Relaxed structures: CsIF

In CsIF, every Cs atom was replaced by K or Rb. Each began in the structure of CsIF, and the atoms and the lattice relaxed within its symmetry.

CsIF (I4/mmm), relaxed in PBEsol (Quantum ESPRESSO):
{"group": "I4/mmm", "cell": {"a": 4.356, "c": 20.94}, "sites": [["Cs", "4e", 0, 0, 0.1751], ["F", "4e", 0, 0, 0.3122], ["I", "4e", 0, 0, 0.4342]]}

CsIF (I4/mmm), relaxed in LDA (VASP):
{"group": "I4/mmm", "cell": {"a": 4.222, "c": 20.778}, "sites": [["Cs", "4e", 0, 0, 0.1762], ["F", "4e", 0, 0, 0.3122], ["I", "4e", 0, 0, 0.434]]}

CsIF (I4/mmm), relaxed in r2SCAN+rVV10 (VASP):
{"group": "I4/mmm", "cell": {"a": 4.321, "c": 21.329}, "sites": [["Cs", "4e", 0, 0, 0.1769], ["F", "4e", 0, 0, 0.313], ["I", "4e", 0, 0, 0.4356]]}

CsIF (I4/mmm), relaxed in WC (SIESTA):
{"group": "I4/mmm", "cell": {"a": 4.265, "c": 20.909}, "sites": [["Cs", "4e", 0, 0, 0.1751], ["F", "4e", 0, 0, 0.3115], ["I", "4e", 0, 0, 0.4333]]}

KIF (I4/mmm), unstable to distortion according to a learned potential, relaxed in r2SCAN (VASP):
{"group": "I4/mmm", "cell": {"a": 4.025, "c": 20.577}, "sites": [["F", "4e", 0, 0, 0.3064], ["I", "4e", 0, 0, 0.4334], ["K", "4e", 0, 0, 0.1816]]}

KIF (I4/mmm), unstable to distortion according to a learned potential, relaxed in PBEsol (Quantum ESPRESSO):
{"group": "I4/mmm", "cell": {"a": 3.998, "c": 20.288}, "sites": [["F", "4e", 0, 0, 0.3065], ["I", "4e", 0, 0, 0.4325], ["K", "4e", 0, 0, 0.1805]]}

KIF (I4/mmm), unstable to distortion according to a learned potential, relaxed in LDA (VASP):
{"group": "I4/mmm", "cell": {"a": 3.885, "c": 20.03}, "sites": [["F", "4e", 0, 0, 0.3058], ["I", "4e", 0, 0, 0.4319], ["K", "4e", 0, 0, 0.181]]}

KIF (I4/mmm), unstable to distortion according to a learned potential, relaxed in WC (SIESTA):
{"group": "I4/mmm", "cell": {"a": 3.964, "c": 20.315}, "sites": [["F", "4e", 0, 0, 0.3064], ["I", "4e", 0, 0, 0.4316], ["K", "4e", 0, 0, 0.1802]]}

RbIF (I4/mmm), relaxed in r2SCAN (VASP):
{"group": "I4/mmm", "cell": {"a": 4.175, "c": 20.958}, "sites": [["F", "4e", 0, 0, 0.3095], ["I", "4e", 0, 0, 0.4345], ["Rb", "4e", 0, 0, 0.179]]}

RbIF (I4/mmm), relaxed in LDA (VASP):
{"group": "I4/mmm", "cell": {"a": 4.022, "c": 20.384}, "sites": [["F", "4e", 0, 0, 0.3087], ["I", "4e", 0, 0, 0.4329], ["Rb", "4e", 0, 0, 0.1785]]}

RbIF (I4/mmm), relaxed in r2SCAN+rVV10 (VASP):
{"group": "I4/mmm", "cell": {"a": 4.115, "c": 20.877}, "sites": [["F", "4e", 0, 0, 0.3092], ["I", "4e", 0, 0, 0.4344], ["Rb", "4e", 0, 0, 0.179]]}

RbIF (I4/mmm), relaxed in WC (SIESTA):
{"group": "I4/mmm", "cell": {"a": 4.097, "c": 20.597}, "sites": [["F", "4e", 0, 0, 0.3088], ["I", "4e", 0, 0, 0.4324], ["Rb", "4e", 0, 0, 0.1772]]}

RbIF (I4/mmm), held on the lattice of CsIF, relaxed in r2SCAN (VASP):
{"group": "I4/mmm", "cell": {"a": 4.396, "c": 21.383}, "sites": [["F", "4e", 0, 0, 0.3102], ["I", "4e", 0, 0, 0.4351], ["Rb", "4e", 0, 0, 0.1801]]}

RbIF (I4/mmm), held on the lattice of CsIF, relaxed in PBEsol (Quantum ESPRESSO):
{"group": "I4/mmm", "cell": {"a": 4.356, "c": 20.94}, "sites": [["F", "4e", 0, 0, 0.31], ["I", "4e", 0, 0, 0.4337], ["Rb", "4e", 0, 0, 0.1783]]}

RbIF (I4/mmm), held on the lattice of CsIF, relaxed in LDA (VASP):
{"group": "I4/mmm", "cell": {"a": 4.222, "c": 20.777}, "sites": [["F", "4e", 0, 0, 0.3097], ["I", "4e", 0, 0, 0.4334], ["Rb", "4e", 0, 0, 0.1792]]}

RbIF (I4/mmm), held on the lattice of CsIF, relaxed in WC (SIESTA):
{"group": "I4/mmm", "cell": {"a": 4.266, "c": 20.909}, "sites": [["F", "4e", 0, 0, 0.3096], ["I", "4e", 0, 0, 0.4326], ["Rb", "4e", 0, 0, 0.1775]]}
